Relaxed structures from a DFT study of an adatom of Hf on free-standing monolayer 2H-WSe2

They can include metastable forms and reference structures, such as a clean host or a free molecule. Learned potentials proposed many of the starting structures, and made any amorphous part.

A slab (HfSe162W81, charge +1, net moment 3 μB), relaxed in r2SCAN+rVV10:
244
Lattice="29.6926 0 0 -14.8463 25.7145 0 0 0 19" pbc="T T F"
Se 6.598 1.907 6.942
Se 9.898 1.906 6.932
Se 13.197 1.906 6.927
Se 16.496 1.906 6.927
Se 19.794 1.906 6.93
Se 23.094 1.907 6.941
Se 4.951 4.76 6.942
Se 8.25 4.763 6.932
Se 11.548 4.763 6.928
Se 14.846 4.763 6.926
Se 18.144 4.763 6.928
Se 21.442 4.763 6.931
Se 24.741 4.76 6.942
Se -3.301 7.617 6.936
Se 0 7.61 6.943
Se 3.301 7.617 6.936
Se 6.6 7.619 6.932
Se 9.899 7.62 6.928
Se 13.197 7.619 6.926
Se 16.495 7.619 6.926
Se 19.794 7.62 6.928
Se 23.093 7.619 6.932
Se -4.95 10.476 6.929
Se -1.649 10.473 6.932
Se 1.649 10.473 6.932
Se 4.95 10.476 6.929
Se 8.249 10.476 6.927
Se 11.548 10.476 6.926
Se 14.846 10.476 6.926
Se 18.145 10.476 6.926
Se 21.443 10.476 6.927
Se -6.599 13.333 6.927
Se -3.3 13.332 6.928
Se 0 13.332 6.928
Se 3.3 13.332 6.928
Se 6.599 13.333 6.927
Se 9.898 13.333 6.927
Se 13.197 13.332 6.928
Se 16.496 13.332 6.928
Se 19.794 13.333 6.927
Se -8.249 16.19 6.929
Se -4.95 16.191 6.928
Se -1.65 16.19 6.927
Se 1.65 16.19 6.927
Se 4.95 16.191 6.928
Se 8.249 16.19 6.929
Se 11.548 16.189 6.93
Se 14.846 16.188 6.932
Se 18.144 16.189 6.93
Se -9.9 19.047 6.936
Se -6.601 19.049 6.931
Se -3.301 19.049 6.928
Se 0 19.048 6.927
Se 3.301 19.049 6.928
Se 6.601 19.049 6.931
Se 9.9 19.047 6.936
Se 13.199 19.046 6.942
Se 16.494 19.046 6.942
Se -8.255 21.909 6.943
Se -4.952 21.906 6.932
Se -1.65 21.906 6.928
Se 1.65 21.906 6.928
Se 4.952 21.907 6.931
Se 8.255 21.909 6.943
Se -6.599 24.764 6.936
Se -3.299 24.763 6.929
Se 0 24.763 6.927
Se 3.299 24.763 6.929
Se 6.599 24.764 6.936
Se 0 1.897 6.991
Se 3.302 1.906 6.952
Se 26.39 1.906 6.951
Se -1.653 4.757 6.952
Se 1.653 4.756 6.953
Se -11.553 21.904 6.953
Se 11.553 21.904 6.953
Se 14.846 21.901 6.952
Se -13.203 24.765 6.991
Se -9.9 24.767 6.953
Se 9.9 24.766 6.952
Se 13.203 24.765 6.991
W 3.317 0.02 8.63
W 6.606 0.003 8.609
W 9.9 0.002 8.598
W 13.198 0.002 8.593
W 16.495 0.002 8.593
W 19.792 0.002 8.597
W 23.086 0.003 8.608
W 26.375 0.019 8.629
W 1.676 2.862 8.63
W 4.955 2.861 8.615
W 8.253 2.861 8.6
W 11.549 2.859 8.594
W 14.846 2.859 8.592
W 18.143 2.859 8.594
W 21.439 2.861 8.6
W 24.737 2.86 8.614
W 28.017 2.862 8.63
W 0 5.71 8.616
W 3.306 5.719 8.609
W 6.604 5.717 8.6
W 9.901 5.716 8.595
W 13.198 5.716 8.592
W 16.495 5.716 8.592
W 19.792 5.716 8.595
W 23.088 5.717 8.6
W 26.386 5.719 8.608
W -4.951 8.573 8.598
W -1.652 8.571 8.601
W 1.652 8.571 8.601
W 4.951 8.573 8.598
W 8.251 8.573 8.594
W 11.549 8.572 8.592
W 14.846 8.572 8.591
W 18.144 8.572 8.592
W 21.442 8.573 8.594
W -6.6 11.429 8.593
W -3.3 11.428 8.594
W 0 11.428 8.596
W 3.3 11.428 8.594
W 6.6 11.429 8.593
W 9.899 11.428 8.592
W 13.197 11.427 8.592
W 16.495 11.427 8.592
W 19.794 11.428 8.592
W -8.249 14.284 8.593
W -4.95 14.285 8.592
W -1.65 14.285 8.593
W 1.65 14.285 8.593
W 4.95 14.285 8.592
W 8.249 14.284 8.593
W 11.548 14.283 8.594
W 14.846 14.282 8.594
W 18.145 14.283 8.594
W -6.599 17.142 8.594
W -3.3 17.143 8.593
W 0 17.143 8.592
W 3.3 17.143 8.593
W 6.599 17.142 8.594
W 9.898 17.139 8.597
W 13.197 17.136 8.6
W 16.495 17.136 8.6
W 19.794 17.139 8.597
W -8.249 19.998 8.601
W -4.95 20.001 8.596
W -1.65 20.001 8.593
W 1.65 20.001 8.593
W 4.95 20.001 8.595
W 8.249 19.998 8.601
W 11.547 19.991 8.609
W 14.846 19.992 8.615
W 18.146 19.991 8.609
W 13.205 22.832 8.63
W 16.488 22.832 8.63
W -9.901 22.859 8.616
W -6.598 22.859 8.601
W -3.299 22.858 8.594
W 0 22.858 8.592
W 3.299 22.858 8.594
W 6.598 22.859 8.601
W 9.901 22.859 8.616
W 0 -0.001 8.66
Se 3.323 1.918 10.302
Se 6.614 1.91 10.273
Se 9.905 1.907 10.262
Se 13.199 1.906 10.258
Se 16.494 1.906 10.258
Se 19.788 1.907 10.262
Se 23.078 1.91 10.272
Se 26.369 1.918 10.301
Se 0 1.963 10.305
Se -1.663 4.783 10.283
Se 1.662 4.783 10.283
Se 4.962 4.773 10.273
Se 8.256 4.766 10.264
Se 11.551 4.764 10.259
Se 14.846 4.763 10.257
Se 18.142 4.764 10.259
Se 21.437 4.766 10.263
Se 24.731 4.772 10.272
Se -3.305 7.628 10.268
Se 0 7.626 10.269
Se 3.305 7.628 10.268
Se 6.603 7.624 10.262
Se 9.901 7.621 10.259
Se 13.198 7.62 10.257
Se 16.495 7.62 10.257
Se 19.791 7.621 10.259
Se 23.089 7.624 10.262
Se -4.952 10.48 10.26
Se -1.651 10.48 10.262
Se 1.651 10.48 10.262
Se 4.952 10.48 10.26
Se 8.25 10.478 10.258
Se 11.548 10.476 10.257
Se 14.846 10.475 10.257
Se 18.144 10.476 10.257
Se 21.442 10.478 10.258
Se -6.599 13.333 10.258
Se -3.3 13.334 10.258
Se 0 13.335 10.258
Se 3.3 13.334 10.258
Se 6.599 13.333 10.258
Se 9.898 13.331 10.258
Se 13.197 13.329 10.259
Se 16.496 13.329 10.259
Se 19.795 13.331 10.258
Se -8.246 16.186 10.26
Se -4.948 16.19 10.258
Se -1.649 16.191 10.257
Se 1.649 16.191 10.257
Se 4.948 16.19 10.258
Se 8.246 16.186 10.26
Se 11.546 16.183 10.262
Se 14.846 16.181 10.264
Se 18.147 16.183 10.262
Se -9.892 19.037 10.268
Se -6.595 19.045 10.262
Se -3.298 19.047 10.258
Se 0 19.048 10.257
Se 3.298 19.047 10.258
Se 6.595 19.045 10.262
Se 9.892 19.037 10.268
Se 13.194 19.031 10.273
Se 16.499 19.031 10.273
Se -11.535 21.882 10.284
Se -8.241 21.901 10.27
Se -4.945 21.904 10.262
Se -1.648 21.905 10.258
Se 1.648 21.905 10.258
Se 4.945 21.904 10.262
Se 8.241 21.901 10.269
Se 11.535 21.883 10.283
Se 14.846 21.877 10.302
Se -13.146 24.732 10.305
Se 13.145 24.733 10.305
Se -9.872 24.762 10.283
Se -6.587 24.762 10.268
Se -3.295 24.763 10.26
Se 0 24.763 10.258
Se 3.295 24.763 10.26
Se 6.587 24.762 10.267
Se 9.872 24.762 10.283
Hf 0 -0.002 12.074

A slab (HfSe72W36, net moment 4 μB), relaxed in rev-vdW-DF2:
109
Lattice="19.8263 0 0 -9.9132 17.1701 0 0 0 19" pbc="T T F"
Se 11.565 4.768 6.95
Se 9.912 7.628 6.948
Se 13.218 7.629 6.95
Se -0.002 1.902 7.005
Se 3.299 1.907 6.965
Se 6.6 1.908 6.961
Se 9.912 1.907 6.953
Se 13.223 1.909 6.959
Se 16.523 1.909 6.96
Se -1.652 4.769 6.961
Se 1.651 4.766 6.964
Se 4.951 4.764 6.959
Se 8.258 4.767 6.951
Se 14.872 4.766 6.956
Se -3.304 7.632 6.952
Se 0 7.627 6.961
Se 3.303 7.632 6.954
Se 6.607 7.629 6.952
Se -4.957 10.494 6.952
Se -1.652 10.496 6.954
Se 1.653 10.496 6.955
Se 4.958 10.494 6.954
Se 8.263 10.49 6.955
Se 11.563 10.49 6.954
Se 9.913 13.344 6.951
Se -6.613 13.354 6.96
Se -3.312 13.36 6.962
Se 0.001 13.358 6.956
Se 3.314 13.361 6.963
Se 6.616 13.357 6.963
Se -8.281 16.218 7.012
Se -4.968 16.223 6.97
Se -1.654 16.217 6.954
Se 1.654 16.217 6.955
Se 4.969 16.224 6.97
Se 8.287 16.224 7.018
W 6.614 0 8.641
W 9.913 0 8.635
W 13.213 0.002 8.64
W 4.951 2.862 8.648
W 8.26 2.863 8.635
W 11.564 2.863 8.634
W 14.873 2.864 8.645
W -3.307 5.729 8.637
W -0.001 5.72 8.647
W 3.305 5.73 8.64
W 6.609 5.722 8.634
W 9.912 5.722 8.631
W 13.215 5.723 8.632
W -4.958 8.585 8.632
W -1.654 8.588 8.636
W 1.654 8.588 8.637
W 4.957 8.585 8.634
W 8.261 8.579 8.632
W 11.564 8.579 8.631
W -3.305 11.447 8.636
W 0.001 11.449 8.636
W 3.306 11.447 8.637
W 6.61 11.441 8.638
W 9.914 11.442 8.642
W 13.217 11.44 8.637
W -4.965 14.311 8.647
W -1.652 14.311 8.637
W 1.653 14.311 8.638
W 4.967 14.313 8.648
W 8.285 14.271 8.649
W 11.546 14.27 8.646
W 0.012 0.027 8.702
W 3.306 0.02 8.662
W 16.517 0.03 8.659
W 1.664 2.871 8.662
W 18.153 2.873 8.656
Se 6.613 1.91 10.321
Se 9.913 1.909 10.315
Se 13.211 1.912 10.32
Se -1.664 4.792 10.333
Se 1.662 4.792 10.335
Se 4.959 4.776 10.321
Se 8.262 4.77 10.314
Se 11.563 4.771 10.314
Se 14.865 4.777 10.32
Se -3.307 7.637 10.317
Se -0.001 7.637 10.319
Se 3.306 7.638 10.319
Se 6.609 7.629 10.315
Se 9.913 7.627 10.314
Se 13.216 7.63 10.313
Se -4.956 10.489 10.316
Se -1.652 10.496 10.317
Se 1.652 10.496 10.318
Se 4.956 10.49 10.318
Se 8.261 10.481 10.319
Se 11.567 10.48 10.318
Se -6.606 13.335 10.328
Se 6.609 13.338 10.328
Se -3.304 13.354 10.318
Se 0.001 13.356 10.319
Se 3.306 13.356 10.319
Se -4.942 16.22 10.329
Se -1.647 16.216 10.321
Se 1.648 16.217 10.321
Se 4.944 16.223 10.329
Se 3.31 1.918 10.353
Se 16.513 1.923 10.353
Se -0.006 2.028 10.437
Se 9.915 13.33 10.351
Se -8.208 16.167 10.393
Se 8.222 16.182 10.379
Hf 0.018 0.05 12.052

A slab (HfSe162W81, net moment 4 μB), relaxed in r2SCAN+rVV10:
244
Lattice="29.6926 0 0 -14.8463 25.7145 0 0 0 19" pbc="T T F"
Se -0.002 1.903 7.021
Se 3.294 1.903 6.989
Se 6.59 1.905 6.979
Se 9.893 1.904 6.966
Se 13.195 1.904 6.961
Se 16.496 1.904 6.961
Se 19.798 1.904 6.965
Se 23.1 1.905 6.977
Se 26.394 1.905 6.983
Se -1.65 4.762 6.979
Se 1.649 4.759 6.983
Se 4.945 4.757 6.976
Se 8.245 4.76 6.966
Se 11.545 4.76 6.961
Se 14.846 4.76 6.958
Se 18.146 4.76 6.96
Se 21.446 4.761 6.964
Se 24.745 4.759 6.972
Se -3.299 7.62 6.964
Se 0 7.614 6.972
Se 3.299 7.619 6.966
Se 6.597 7.616 6.963
Se 9.896 7.617 6.959
Se 13.196 7.617 6.956
Se 16.496 7.617 6.956
Se 19.795 7.617 6.957
Se 23.095 7.618 6.961
Se -4.948 10.477 6.957
Se -1.649 10.476 6.96
Se 1.649 10.476 6.96
Se 4.948 10.476 6.959
Se 8.247 10.475 6.957
Se 11.546 10.474 6.955
Se 14.846 10.474 6.954
Se 18.145 10.474 6.954
Se 21.445 10.475 6.955
Se -6.598 13.334 6.955
Se -3.299 13.335 6.956
Se 0 13.335 6.957
Se 3.299 13.334 6.957
Se 6.598 13.334 6.956
Se 9.897 13.332 6.955
Se 13.196 13.331 6.955
Se 16.496 13.331 6.955
Se 19.796 13.332 6.954
Se -8.247 16.191 6.956
Se -4.949 16.193 6.956
Se -1.649 16.193 6.956
Se 1.651 16.193 6.957
Se 4.95 16.193 6.958
Se 8.248 16.192 6.958
Se 11.546 16.189 6.958
Se 14.846 16.187 6.957
Se 18.146 16.188 6.957
Se -9.898 19.048 6.962
Se 9.899 19.049 6.964
Se 13.198 19.045 6.966
Se 16.495 19.044 6.964
Se -6.601 19.051 6.961
Se -3.3 19.051 6.959
Se 0.001 19.05 6.958
Se 3.302 19.051 6.96
Se 6.602 19.052 6.963
Se -11.55 21.904 6.973
Se -8.257 21.911 6.974
Se -4.953 21.908 6.964
Se -1.651 21.907 6.961
Se 1.652 21.907 6.961
Se 4.954 21.908 6.965
Se 8.258 21.912 6.975
Se 11.553 21.907 6.976
Se 14.845 21.894 6.963
Se -13.214 24.765 7.026
Se -9.909 24.769 6.988
Se -6.603 24.763 6.97
Se -3.302 24.763 6.964
Se 0 24.763 6.961
Se 3.302 24.763 6.964
Se 6.604 24.764 6.97
Se 9.91 24.77 6.987
Se 13.218 24.77 7.03
W 6.603 0 8.643
W 9.897 0 8.632
W 13.197 0 8.627
W 16.496 0 8.626
W 19.796 0 8.631
W 23.091 0.001 8.642
W 8.248 2.859 8.635
W 11.547 2.857 8.627
W 14.846 2.857 8.625
W 18.145 2.857 8.626
W 21.443 2.86 8.633
W 24.745 2.862 8.647
W -3.304 5.723 8.636
W -0.001 5.715 8.646
W 3.302 5.723 8.639
W 6.599 5.716 8.633
W 9.897 5.714 8.627
W 13.196 5.713 8.623
W 16.495 5.714 8.622
W 19.794 5.715 8.625
W 23.091 5.717 8.63
W -4.951 8.576 8.625
W -1.651 8.576 8.629
W 1.651 8.576 8.63
W 4.95 8.575 8.627
W 8.248 8.572 8.624
W 11.547 8.57 8.621
W 14.846 8.57 8.62
W 18.145 8.571 8.62
W 21.443 8.573 8.622
W -6.599 11.43 8.62
W -3.299 11.431 8.622
W 0 11.432 8.624
W 3.299 11.431 8.623
W 6.599 11.43 8.622
W 9.897 11.427 8.62
W 13.196 11.426 8.619
W 16.496 11.426 8.619
W 19.795 11.428 8.619
W -8.248 14.285 8.62
W -4.949 14.287 8.62
W -1.649 14.288 8.621
W 1.65 14.288 8.621
W 4.949 14.287 8.621
W 8.248 14.285 8.621
W 11.547 14.282 8.621
W 14.846 14.281 8.62
W 18.146 14.282 8.62
W -9.897 17.139 8.623
W -6.598 17.143 8.622
W -3.299 17.144 8.622
W 0 17.145 8.622
W 3.3 17.144 8.623
W 6.599 17.144 8.624
W 9.898 17.14 8.625
W 13.197 17.135 8.625
W 16.496 17.135 8.624
W -8.249 19.998 8.63
W -4.949 20 8.626
W -1.649 20.001 8.624
W 1.65 20.001 8.624
W 4.951 20.001 8.627
W 8.25 19.999 8.631
W 11.548 19.993 8.633
W 14.847 19.992 8.636
W 18.146 19.992 8.631
W 13.219 22.82 8.644
W 16.478 22.818 8.641
W -9.905 22.858 8.645
W -6.599 22.858 8.634
W -3.3 22.857 8.628
W 0 22.858 8.626
W 3.301 22.858 8.628
W 6.6 22.859 8.635
W 9.906 22.86 8.647
W 0.009 0.027 8.695
W 3.303 0.017 8.666
W 26.387 0.025 8.662
W 1.661 2.87 8.665
W 4.946 2.86 8.65
W 28.024 2.872 8.658
Se 3.306 1.916 10.337
Se 6.605 1.907 10.306
Se 9.901 1.905 10.296
Se 13.198 1.905 10.291
Se 16.495 1.905 10.291
Se 19.791 1.906 10.295
Se 23.086 1.91 10.304
Se 26.383 1.92 10.334
Se -1.662 4.788 10.315
Se 1.659 4.789 10.317
Se 4.954 4.772 10.306
Se 8.251 4.766 10.296
Se 11.549 4.763 10.29
Se 14.846 4.762 10.288
Se 18.143 4.763 10.289
Se 21.44 4.767 10.294
Se 24.737 4.774 10.303
Se -3.304 7.631 10.296
Se -0.001 7.63 10.298
Se 3.302 7.632 10.298
Se 6.601 7.625 10.293
Se 9.899 7.621 10.289
Se 13.197 7.619 10.286
Se 16.495 7.619 10.286
Se 19.793 7.621 10.287
Se 23.091 7.625 10.29
Se -4.95 10.482 10.287
Se -1.651 10.483 10.29
Se 1.65 10.483 10.291
Se 4.95 10.482 10.289
Se 8.249 10.478 10.287
Se 11.547 10.475 10.285
Se 14.846 10.475 10.284
Se 18.145 10.476 10.284
Se 21.444 10.478 10.285
Se -6.598 13.334 10.285
Se -3.299 13.336 10.286
Se 0 13.337 10.286
Se 3.299 13.337 10.287
Se 6.598 13.334 10.286
Se 9.897 13.331 10.285
Se 13.196 13.329 10.285
Se 16.496 13.329 10.285
Se 19.796 13.331 10.284
Se -8.247 16.187 10.287
Se -4.948 16.19 10.286
Se -1.649 16.192 10.286
Se 1.65 16.192 10.287
Se 4.949 16.191 10.287
Se 8.247 16.188 10.288
Se 11.546 16.184 10.288
Se 14.847 16.182 10.288
Se 18.147 16.184 10.287
Se -9.895 19.039 10.293
Se -6.597 19.045 10.291
Se -3.298 19.047 10.288
Se 0 19.048 10.288
Se 3.299 19.047 10.289
Se 6.598 19.046 10.292
Se 9.896 19.04 10.295
Se 13.196 19.032 10.296
Se 16.498 19.032 10.295
Se -11.546 21.884 10.307
Se -8.247 21.9 10.299
Se -4.947 21.903 10.294
Se -1.649 21.904 10.29
Se 1.649 21.904 10.291
Se 4.948 21.904 10.295
Se 8.248 21.902 10.3
Se 11.548 21.886 10.308
Se 14.848 21.877 10.327
Se -9.882 24.761 10.315
Se -6.591 24.76 10.303
Se -3.297 24.761 10.293
Se 0 24.762 10.291
Se 3.297 24.762 10.293
Se 6.592 24.761 10.302
Se 9.884 24.765 10.314
Se -0.006 2.021 10.412
Se -13.151 24.716 10.37
Se 13.163 24.729 10.359
Hf 0.019 0.055 12.046

A slab (HfSe72W36, charge -1, net moment 5 μB), relaxed in rev-vdW-DF2:
109
Lattice="19.8263 0 0 -9.9132 17.1701 0 0 0 19" pbc="T T F"
Se 0 1.891 7.029
Se 3.304 1.907 6.975
Se 6.602 1.907 6.973
Se 9.913 1.906 6.968
Se 13.224 1.907 6.973
Se 16.523 1.907 6.974
Se -1.651 4.762 6.977
Se 1.651 4.762 6.977
Se 4.952 4.764 6.973
Se 8.259 4.768 6.965
Se 11.567 4.768 6.965
Se 14.874 4.764 6.973
Se -3.303 7.63 6.97
Se 0 7.622 6.979
Se 3.303 7.63 6.97
Se 6.607 7.632 6.968
Se 9.913 7.634 6.966
Se 13.219 7.632 6.968
Se -4.957 10.495 6.97
Se -1.652 10.493 6.972
Se 1.652 10.493 6.972
Se 4.957 10.495 6.97
Se 8.263 10.499 6.973
Se 11.563 10.499 6.973
Se -6.615 13.359 6.977
Se -3.313 13.359 6.979
Se 0 13.354 6.971
Se 3.313 13.359 6.979
Se 6.615 13.359 6.977
Se 9.913 13.356 6.976
Se -8.275 16.225 7.029
Se -4.964 16.219 6.977
Se -1.654 16.215 6.969
Se 1.653 16.215 6.969
Se 4.964 16.219 6.977
Se 8.275 16.225 7.028
W 9.913 -0.001 8.649
W 8.261 2.862 8.648
W 11.565 2.862 8.648
W 6.609 5.724 8.648
W 9.913 5.723 8.645
W 13.217 5.724 8.648
W -4.955 8.586 8.65
W 4.956 8.586 8.65
W 8.261 8.584 8.648
W 11.565 8.584 8.648
W 0 -0.001 8.709
W 3.32 0.018 8.671
W 16.506 0.018 8.67
W 1.676 2.867 8.671
W 4.953 2.86 8.66
W 14.873 2.86 8.66
W 18.151 2.867 8.671
W -3.304 5.727 8.654
W 0 5.713 8.663
W 3.304 5.727 8.654
W -1.654 8.586 8.653
W 1.654 8.586 8.653
W -6.605 11.446 8.654
W -3.304 11.445 8.653
W 0 11.447 8.653
W 3.305 11.445 8.653
W 6.605 11.445 8.654
W 9.913 11.45 8.66
W -4.965 14.313 8.663
W -1.651 14.31 8.653
W 1.651 14.31 8.653
W 4.965 14.313 8.663
W 8.267 14.287 8.671
W 11.56 14.286 8.671
W -3.301 17.168 8.654
W 3.301 17.168 8.654
Se 6.614 1.909 10.335
Se 9.913 1.908 10.328
Se 13.213 1.909 10.334
Se 4.96 4.773 10.335
Se 8.262 4.77 10.327
Se 11.564 4.77 10.327
Se 14.866 4.773 10.335
Se -3.306 7.635 10.335
Se 0 7.63 10.334
Se 3.306 7.635 10.335
Se 6.609 7.631 10.328
Se 9.913 7.63 10.327
Se 13.217 7.631 10.328
Se -4.954 10.489 10.335
Se -1.652 10.493 10.335
Se 1.652 10.493 10.335
Se 4.954 10.489 10.335
Se 8.26 10.488 10.335
Se 11.567 10.488 10.335
Se -3.305 13.355 10.334
Se 0 13.354 10.335
Se 3.305 13.355 10.334
Se -1.648 16.216 10.335
Se 1.648 16.216 10.335
Se 4.941 16.219 10.349
Se 3.314 1.913 10.367
Se 16.513 1.913 10.367
Se 0 2.005 10.45
Se -1.663 4.782 10.35
Se 1.662 4.782 10.351
Se -6.603 13.339 10.351
Se 6.603 13.339 10.35
Se 9.913 13.345 10.366
Se -8.178 16.168 10.449
Se -4.941 16.219 10.35
Se 8.178 16.169 10.447
Hf 0 0.004 12.035

A slab (HfSe162W81, charge -1, net moment 5 μB), relaxed in r2SCAN+rVV10:
244
Lattice="29.6926 0 0 -14.8463 25.7145 0 0 0 19" pbc="T T F"
Se 3.296 1.903 7.007
Se 6.589 1.902 6.997
Se 9.892 1.903 6.983
Se 13.195 1.902 6.976
Se 16.498 1.902 6.976
Se 19.8 1.902 6.982
Se 23.104 1.903 6.997
Se 26.397 1.903 7.006
Se -1.648 4.752 7.007
Se 1.648 4.752 7.007
Se 4.942 4.755 6.998
Se 8.242 4.759 6.983
Se 11.544 4.76 6.975
Se 14.846 4.76 6.972
Se 18.149 4.76 6.975
Se 21.45 4.759 6.983
Se 24.751 4.755 6.997
Se -3.296 7.615 6.99
Se 0 7.606 7
Se 3.296 7.615 6.99
Se 6.593 7.616 6.982
Se 9.894 7.617 6.975
Se 13.195 7.618 6.97
Se 16.497 7.618 6.97
Se 19.799 7.617 6.975
Se 23.1 7.616 6.982
Se -4.946 10.475 6.981
Se -1.648 10.472 6.985
Se 1.648 10.472 6.985
Se 4.946 10.475 6.981
Se 8.245 10.476 6.976
Se 11.545 10.477 6.972
Se 14.846 10.478 6.97
Se 18.147 10.477 6.972
Se 21.448 10.476 6.976
Se -6.597 13.334 6.977
Se -3.298 13.332 6.979
Se 0 13.332 6.98
Se 3.298 13.332 6.979
Se 6.597 13.334 6.977
Se 9.896 13.336 6.976
Se 13.196 13.338 6.975
Se 16.496 13.338 6.975
Se 19.796 13.336 6.976
Se -8.248 16.194 6.981
Se -4.949 16.192 6.979
Se -1.65 16.191 6.978
Se 1.65 16.191 6.978
Se 4.949 16.192 6.979
Se 8.248 16.194 6.981
Se 11.548 16.196 6.983
Se 14.846 16.197 6.984
Se 18.145 16.196 6.983
Se -3.301 19.049 6.98
Se 0 19.048 6.978
Se 3.301 19.049 6.98
Se -9.899 19.053 6.99
Se -6.601 19.052 6.985
Se 6.601 19.052 6.985
Se 9.899 19.053 6.99
Se 13.2 19.057 6.998
Se 16.493 19.057 6.998
Se -11.554 21.911 7.007
Se -8.259 21.911 7
Se -4.954 21.906 6.985
Se -1.651 21.904 6.979
Se 1.651 21.904 6.979
Se 4.954 21.906 6.985
Se 8.259 21.911 7
Se 11.554 21.911 7.007
Se 14.846 21.909 7.007
Se -9.907 24.765 7.007
Se -6.604 24.761 6.99
Se -3.302 24.76 6.981
Se 0 24.76 6.977
Se 3.302 24.76 6.981
Se 6.603 24.761 6.99
Se 9.907 24.765 7.007
Se 0 1.889 7.06
Se -13.21 24.77 7.059
Se 13.21 24.77 7.059
W 9.899 -0.001 8.649
W 13.197 -0.002 8.642
W 16.495 -0.002 8.642
W 19.794 -0.002 8.648
W 11.547 2.856 8.641
W 14.846 2.856 8.638
W 18.145 2.856 8.641
W 9.897 5.714 8.642
W 13.197 5.714 8.636
W 16.496 5.714 8.636
W 19.795 5.714 8.641
W -4.948 8.574 8.649
W 4.948 8.574 8.648
W 8.247 8.572 8.641
W 11.547 8.572 8.636
W 14.846 8.572 8.633
W 18.146 8.572 8.636
W 21.445 8.572 8.641
W -6.597 11.43 8.642
W -3.298 11.43 8.646
W 0 11.43 8.648
W 3.298 11.43 8.646
W 6.597 11.43 8.642
W 9.897 11.429 8.638
W 13.196 11.429 8.636
W 16.496 11.429 8.636
W 19.796 11.429 8.638
W -8.246 14.286 8.642
W -4.948 14.287 8.642
W -1.649 14.287 8.643
W 1.649 14.287 8.643
W 4.948 14.287 8.642
W 8.246 14.286 8.642
W 11.546 14.286 8.641
W 14.846 14.286 8.642
W 18.147 14.286 8.641
W -9.896 17.142 8.649
W -6.597 17.143 8.646
W -3.298 17.143 8.643
W 0 17.143 8.642
W 3.298 17.143 8.643
W 6.597 17.143 8.646
W 9.896 17.142 8.649
W -4.948 20 8.648
W -1.649 19.999 8.643
W 1.649 19.999 8.643
W 4.948 20 8.648
W -3.299 22.856 8.646
W 0 22.856 8.642
W 3.299 22.856 8.646
W 0 -0.001 8.719
W 3.315 0.018 8.686
W 6.603 -0.002 8.663
W 23.089 -0.002 8.662
W 26.377 0.018 8.685
W 1.673 2.862 8.686
W 4.947 2.856 8.671
W 8.249 2.857 8.651
W 21.443 2.857 8.651
W 24.746 2.856 8.67
W 28.019 2.862 8.686
W -3.3 5.719 8.663
W 0 5.707 8.674
W 3.299 5.719 8.663
W 6.599 5.715 8.652
W 23.093 5.715 8.652
W -1.65 8.573 8.656
W 1.651 8.573 8.656
W 13.196 17.142 8.652
W 16.496 17.142 8.652
W -11.543 19.997 8.663
W -8.247 19.998 8.656
W 8.247 19.998 8.656
W 11.543 19.997 8.663
W 14.846 20.003 8.671
W 13.203 22.835 8.686
W 16.49 22.835 8.686
W -9.903 22.86 8.674
W -6.596 22.857 8.656
W 6.596 22.857 8.656
W 9.903 22.861 8.673
Se 6.607 1.907 10.326
Se 9.902 1.905 10.312
Se 13.198 1.905 10.304
Se 16.494 1.905 10.304
Se 19.79 1.905 10.31
Se 23.086 1.907 10.326
Se -1.661 4.777 10.343
Se 1.661 4.777 10.343
Se 4.955 4.769 10.326
Se 8.252 4.764 10.312
Se 11.549 4.763 10.303
Se 14.846 4.762 10.3
Se 18.143 4.763 10.303
Se 21.44 4.764 10.312
Se 24.738 4.768 10.326
Se -3.302 7.628 10.322
Se 0 7.624 10.324
Se 3.303 7.628 10.322
Se 6.601 7.623 10.311
Se 9.899 7.621 10.303
Se 13.197 7.619 10.299
Se 16.495 7.619 10.299
Se 19.793 7.621 10.303
Se 23.091 7.623 10.311
Se -4.95 10.48 10.31
Se -1.65 10.481 10.315
Se 1.65 10.481 10.315
Se 4.95 10.48 10.31
Se 8.249 10.478 10.304
Se 11.547 10.476 10.3
Se 14.846 10.476 10.299
Se 18.145 10.476 10.3
Se 21.444 10.478 10.304
Se -6.598 13.334 10.306
Se -3.299 13.336 10.308
Se 0 13.336 10.309
Se 3.299 13.336 10.308
Se 6.598 13.334 10.306
Se 9.897 13.332 10.304
Se 13.196 13.331 10.303
Se 16.496 13.331 10.303
Se 19.796 13.332 10.304
Se -8.245 16.188 10.31
Se -4.947 16.19 10.308
Se -1.649 16.191 10.307
Se 1.649 16.191 10.307
Se 4.947 16.19 10.308
Se 8.245 16.188 10.31
Se 11.545 16.186 10.312
Se 14.846 16.186 10.312
Se 18.148 16.186 10.312
Se -9.892 19.041 10.322
Se -6.594 19.045 10.314
Se -3.297 19.046 10.309
Se 0 19.047 10.307
Se 3.297 19.046 10.309
Se 6.594 19.045 10.314
Se 9.892 19.041 10.322
Se 13.194 19.04 10.326
Se 16.498 19.039 10.326
Se -11.539 21.888 10.344
Se -8.244 21.903 10.324
Se -4.944 21.903 10.314
Se -1.648 21.904 10.308
Se 1.648 21.904 10.308
Se 4.944 21.903 10.315
Se 8.244 21.903 10.324
Se 11.539 21.888 10.343
Se -9.879 24.764 10.343
Se -6.589 24.761 10.322
Se -3.295 24.761 10.31
Se 0 24.761 10.306
Se 3.295 24.761 10.31
Se 6.589 24.761 10.322
Se 9.879 24.764 10.342
Se 3.31 1.911 10.363
Se 26.382 1.911 10.363
Se 14.846 21.893 10.362
Se 0 1.999 10.458
Se -13.116 24.715 10.457
Se 13.117 24.716 10.455
Hf 0 0.001 12.03
